Relaxed structures: P21 HfZrO4(102) [ferroelectric hafnia (210)] on Ibam SiSe2(100)

2 cells of HfZrO4(102) on 2 of SiSe2(100), with [010] along [010]; the film is strained by +3.0% and −4.7% in the plane and +0.6% along its normal. The learned potential PET-MAD placed the film on the substrate, for up to three pairs of terminations. DFT then relaxed up to 6 Å on each side of the interface, with the rest of the substrate held and the rest of the film rigid, and the same atoms of each slab alone.

The strained slab of P21 HfZrO4(102) [ferroelectric hafnia (210)] alone (32 Hf, 128 O and 32 Zr atoms), relaxed in r2SCAN+rVV10:
192
Lattice="0 9.6415 0 -11.7015 0 0 0 0 32" pbc="T T F"
O -4.312 2.893 6.943
O -9.946 3.14 6.863
O -4.312 7.713 6.943
O -9.945 7.961 6.863
Hf -2.685 3.807 7.552
Hf -2.685 8.628 7.552
Zr -8.596 1.971 7.675
O -1.054 2.624 7.655
Zr -8.596 6.792 7.675
O -1.054 7.445 7.655
O -0.944 0.199 7.874
O -6.934 3.025 7.872
O -0.944 5.02 7.874
O -6.934 7.846 7.873
O -6.92 0.606 7.982
O -6.92 5.427 7.982
O -3.461 0.693 8.28
Hf -5.26 1.729 8.277
O -3.46 5.514 8.281
Hf -5.26 6.55 8.277
Zr -11.103 3.817 8.371
Zr -11.103 8.638 8.371
O -9.88 0.726 8.596
O -9.879 5.547 8.596
Zr -1.531 1.442 9.346
Zr -1.531 6.263 9.345
O -9.099 3.073 9.42
O -2.845 3.146 9.404
O -9.099 7.894 9.42
O -2.845 7.966 9.404
Hf -7.175 4.095 9.598
Hf -7.175 8.915 9.599
O -5.501 2.819 9.974
O -5.501 7.64 9.975
O -11.683 2.684 10.11
O -11.683 7.504 10.11
O -5.472 0.404 10.212
O -5.472 5.225 10.212
O -11.649 0.263 10.344
O -11.649 5.084 10.344
O -7.993 0.906 10.599
Hf -9.956 1.458 10.626
O -7.992 5.727 10.598
Hf -9.956 6.278 10.626
O -2.75 0.877 10.949
O -2.75 5.698 10.949
Zr -3.913 3.981 10.956
Zr -3.913 8.802 10.956
Zr -6.234 1.578 11.743
O -7.334 3.361 11.672
Zr -6.234 6.398 11.743
O -7.334 8.181 11.672
Hf -0.215 3.911 12.007
Hf -0.215 8.732 12.007
O -2.151 3.308 12.066
O -2.151 8.129 12.066
O -10.142 2.739 12.269
O -10.142 7.559 12.269
O -10.06 0.318 12.473
O -4.628 2.733 12.513
O -10.06 5.139 12.473
O -4.628 7.554 12.513
O -4.552 0.329 12.677
O -4.552 5.15 12.677
O -0.843 0.911 12.919
O -0.843 5.732 12.919
Hf -2.798 1.52 12.973
Hf -2.798 6.341 12.973
O -7.384 0.916 13.278
Zr -8.499 3.929 13.255
O -7.384 5.737 13.278
Zr -8.499 8.749 13.255
Zr -10.793 1.518 14.072
O -0.197 3.333 14.054
Zr -10.793 6.338 14.072
O -0.197 8.154 14.054
O -6.754 3.321 14.415
Hf -4.804 3.933 14.358
O -6.754 8.142 14.415
Hf -4.804 8.753 14.358
O -3.046 2.735 14.654
O -3.046 7.556 14.654
O -2.961 0.318 14.814
O -2.961 5.139 14.814
O -9.231 2.733 14.853
O -9.231 7.554 14.853
O -9.155 0.329 15.017
O -9.155 5.15 15.017
O -5.446 0.911 15.26
Hf -7.401 1.52 15.314
O -5.446 5.732 15.26
Hf -7.401 6.341 15.314
O -0.286 0.916 15.619
Zr -1.401 3.929 15.596
O -0.286 5.737 15.619
Zr -1.401 8.749 15.596
Zr -3.694 1.518 16.412
O -4.8 3.333 16.394
Zr -3.694 6.338 16.412
O -4.8 8.154 16.394
Hf -9.407 3.933 16.699
Hf -9.407 8.753 16.699
O -11.357 3.321 16.755
O -11.357 8.142 16.755
O -7.649 2.735 16.994
O -7.649 7.556 16.994
O -7.564 0.318 17.154
O -2.132 2.733 17.194
O -7.564 5.139 17.154
O -2.132 7.554 17.194
O -2.057 0.329 17.358
O -2.057 5.15 17.358
O -10.049 0.911 17.6
O -10.049 5.732 17.6
Hf -0.302 1.52 17.654
Hf -0.302 6.341 17.654
Zr -6.004 3.929 17.937
Zr -6.004 8.749 17.937
O -4.889 0.916 17.96
O -4.889 5.737 17.96
O -9.403 3.333 18.735
O -9.403 8.154 18.735
Zr -8.297 1.518 18.753
Zr -8.297 6.338 18.753
Hf -2.309 3.933 19.039
Hf -2.309 8.753 19.039
O -4.258 3.321 19.096
O -4.258 8.142 19.096
O -0.55 2.735 19.335
O -0.55 7.556 19.335
O -0.466 0.318 19.495
O -6.735 2.733 19.535
O -0.466 5.139 19.495
O -6.735 7.554 19.535
O -6.659 0.329 19.699
O -6.659 5.15 19.699
O -2.952 0.89 19.952
Hf -4.886 1.508 19.998
O -2.952 5.711 19.952
Hf -4.886 6.328 19.998
O -9.461 0.943 20.342
Zr -10.564 3.99 20.258
O -9.461 5.764 20.342
Zr -10.564 8.811 20.258
Zr -1.181 1.572 21.046
Zr -1.181 6.393 21.046
O -2.359 3.279 21.064
O -2.359 8.099 21.064
O -8.804 3.311 21.401
Hf -6.849 3.877 21.37
O -8.804 8.131 21.401
Hf -6.849 8.698 21.37
O -5.155 2.683 21.666
O -5.155 7.504 21.666
O -11.328 2.822 21.799
O -11.328 7.643 21.799
O -5.126 0.285 21.889
O -5.126 5.106 21.889
O -11.307 0.418 22.039
O -11.307 5.239 22.039
Hf -9.631 1.692 22.407
Hf -9.631 6.513 22.407
O -7.705 0.67 22.583
O -2.256 0.736 22.599
O -7.705 5.491 22.583
O -2.256 5.556 22.599
Zr -3.576 3.857 22.655
Zr -3.576 8.678 22.655
O -6.921 3.142 23.408
O -6.921 7.962 23.408
Zr -5.698 1.414 23.634
Zr -5.698 6.235 23.634
O -1.637 3.107 23.737
Hf -11.541 4.139 23.733
O -1.637 7.928 23.737
Hf -11.541 8.96 23.733
O -9.878 3.02 24.035
O -9.878 7.84 24.035
O -9.87 0.614 24.133
O -4.155 2.615 24.136
O -9.87 5.435 24.133
O -4.155 7.436 24.136
Zr -8.201 4.386 24.319
Zr -8.201 9.207 24.319
O -4.054 0.221 24.35
Hf -2.412 1.4 24.445
O -4.054 5.041 24.35
Hf -2.412 6.221 24.445
O -0.792 0.483 25.071
O -6.872 0.742 25.148
O -0.792 5.304 25.071
O -6.872 5.563 25.148
